Relaxed structures from a DFT study of the asymmetric 51.7° grain boundary (6 -8 5)/(2 0 -1) (Σ25) in fcc Cu

They can include metastable forms and reference structures, such as a clean host or a free molecule. Learned potentials proposed many of the starting structures, and made any amorphous part.

A form of the boundary (Cu185), relaxed in r2SCAN:
185
Lattice="6.6894 0 0 0.9556 10.6843 0.0061 -3.2629 -2.9254 30.0089" pbc="T T T"
Cu 1.696 4.936 0.031
Cu 4.099 4.122 0.086
Cu 6.5 3.32 0.231
Cu 2.206 2.497 0.42
Cu 4.578 1.697 0.607
Cu 0.267 0.884 0.813
Cu 2.648 0.076 1.043
Cu 5.961 9.954 1.259
Cu 1.66 9.136 1.456
Cu 4.047 8.366 1.682
Cu 6.415 7.518 1.833
Cu 2.146 6.717 2.041
Cu 0.257 5.105 2.104
Cu 4.514 5.94 2.114
Cu 2.695 4.285 2.164
Cu 5.09 3.496 2.277
Cu 0.793 2.658 2.461
Cu 3.18 1.843 2.692
Cu 5.521 1.065 2.863
Cu 1.243 0.24 3.082
Cu 4.588 10.162 3.44
Cu 6.919 9.277 3.502
Cu 2.656 8.51 3.748
Cu 5.004 7.746 3.982
Cu 0.721 6.837 4.102
Cu 1.32 4.458 4.175
Cu 5.512 5.28 4.223
Cu 3.708 3.644 4.29
Cu 6.062 2.876 4.467
Cu 3.154 6.11 4.511
Cu 1.774 2.077 4.72
Cu -0.254 0.41 5.011
Cu 4.152 1.306 5.136
Cu 2.122 -0.294 5.432
Cu 1.189 8.615 5.692
Cu 5.506 9.584 5.966
Cu 5.833 6.933 6.146
Cu 0.049 4.665 6.207
Cu 3.581 7.995 6.171
Cu 2.514 4.139 6.276
Cu 4.759 3.433 6.532
Cu 0.207 2.167 6.601
Cu 1.687 6.382 6.694
Cu 2.603 1.72 7.05
Cu -0.023 -0.292 7.245
Cu 4.05 5.779 7.531
Cu 2.361 -0.657 7.804
Cu 4.929 1.365 7.768
Cu 0.306 8.067 7.89
Cu 1.16 3.717 8.127
Cu -0.253 5.676 8.453
Cu 2.697 7.766 8.521
Cu 3.541 3.452 8.624
Cu 5.571 9.83 8.635
Cu 0.802 1.332 8.794
Cu 5.881 3.206 9.327
Cu 2.213 5.483 9.317
Cu 5.012 7.501 9.294
Cu 3.158 1.091 9.465
Cu 1.31 9.65 9.51
Cu 4.562 5.184 10.109
Cu 5.534 0.872 10.227
Cu 0.741 7.298 10.187
Cu 3.659 9.435 10.225
Cu 1.724 3.031 10.331
Cu 0.256 4.945 10.896
Cu 4.102 2.826 11.029
Cu 3.138 7.115 10.97
Cu 6.018 9.201 11.009
Cu 1.262 0.67 11.103
Cu 3.647 0.467 11.846
Cu -0.213 2.602 11.797
Cu 2.67 4.778 11.77
Cu 5.511 6.866 11.756
Cu 1.721 9 11.843
Cu -0.67 0.245 12.622
Cu 5.055 4.54 12.57
Cu 1.209 6.652 12.57
Cu 4.107 8.802 12.615
Cu 2.21 2.397 12.656
Cu 1.731 0.036 13.445
Cu 4.597 2.186 13.427
Cu 0.75 4.313 13.37
Cu 3.609 6.46 13.385
Cu -0.208 8.576 13.398
Cu 4.119 -0.168 14.226
Cu 0.291 1.962 14.213
Cu 3.149 4.114 14.201
Cu -0.697 6.233 14.177
Cu 2.181 8.368 14.201
Cu -0.191 -0.389 15.01
Cu 2.691 1.758 15.036
Cu 5.536 3.888 15.005
Cu 1.691 6.018 14.974
Cu 4.573 8.165 15.001
Cu 2.201 -0.591 15.81
Cu 5.08 1.543 15.833
Cu 1.233 3.662 15.809
Cu 4.092 5.814 15.797
Cu 0.263 7.944 15.784
Cu 4.591 -0.8 16.612
Cu 0.773 1.316 16.626
Cu 3.633 3.463 16.641
Cu -0.215 5.59 16.583
Cu 2.651 7.74 16.565
Cu 0.275 -1.026 17.396
Cu 3.173 1.124 17.44
Cu -0.673 3.236 17.441
Cu 2.173 5.379 17.355
Cu 5.052 7.531 17.389
Cu 2.661 -1.224 18.167
Cu 1.712 2.998 18.24
Cu 4.596 5.174 18.214
Cu 0.736 7.309 18.165
Cu -1.129 0.91 18.255
Cu 3.12 7.106 18.908
Cu -1.636 -1.425 19.001
Cu 1.244 0.661 19.04
Cu 0.28 4.95 18.982
Cu 4.127 2.831 19.114
Cu 2.658 4.745 19.68
Cu 0.723 -1.659 19.786
Cu 3.642 0.478 19.823
Cu -1.152 6.904 19.784
Cu -0.18 2.592 19.902
Cu 3.072 -1.874 20.501
Cu 1.224 6.685 20.546
Cu -0.63 0.275 20.717
Cu 2.169 2.293 20.694
Cu -1.499 4.571 20.683
Cu 3.58 6.444 21.217
Cu -1.189 -2.054 21.376
Cu 0.841 4.324 21.386
Cu 1.686 0.01 21.49
Cu 4.635 2.1 21.557
Cu 3.222 4.059 21.883
Cu 4.077 -0.291 22.12
Cu -0.547 6.411 22.243
Cu 2.021 8.433 22.206
Cu 0.332 1.998 22.48
Cu 4.406 8.068 22.765
Cu 1.779 6.056 22.961
Cu 2.695 1.394 23.317
Cu 4.175 5.609 23.409
Cu -0.377 4.343 23.479
Cu 1.868 3.638 23.735
Cu 0.801 -0.219 23.84
Cu 4.334 3.111 23.803
Cu -1.45 0.843 23.865
Cu -1.124 -1.808 24.044
Cu 3.194 -0.839 24.319
Cu 2.26 8.07 24.579
Cu 0.23 6.47 24.874
Cu 4.636 7.366 25
Cu 2.609 5.699 25.291
Cu 1.228 1.666 25.499
Cu -1.679 4.9 25.544
Cu 0.674 4.132 25.721
Cu -1.13 2.496 25.787
Cu 3.062 3.318 25.836
Cu 3.661 0.939 25.908
Cu -0.622 0.03 26.029
Cu 1.726 -0.734 26.262
Cu -2.537 -1.501 26.508
Cu -0.206 -2.385 26.57
Cu 3.139 7.536 26.928
Cu -1.139 6.711 27.147
Cu 1.202 5.933 27.318
Cu 3.589 5.118 27.549
Cu -0.707 4.28 27.734
Cu 1.687 3.491 27.847
Cu -0.132 1.836 27.896
Cu 4.125 2.671 27.907
Cu 2.236 1.059 27.97
Cu -2.033 0.258 28.177
Cu 0.335 -0.59 28.329
Cu 2.723 -1.36 28.554
Cu -1.579 -2.178 28.752
Cu 1.735 7.7 28.967
Cu 4.115 6.892 29.198
Cu -0.196 6.079 29.403
Cu 2.176 5.279 29.59
Cu -2.118 4.456 29.78
Cu 0.283 3.654 29.925
Cu 2.686 2.84 29.98
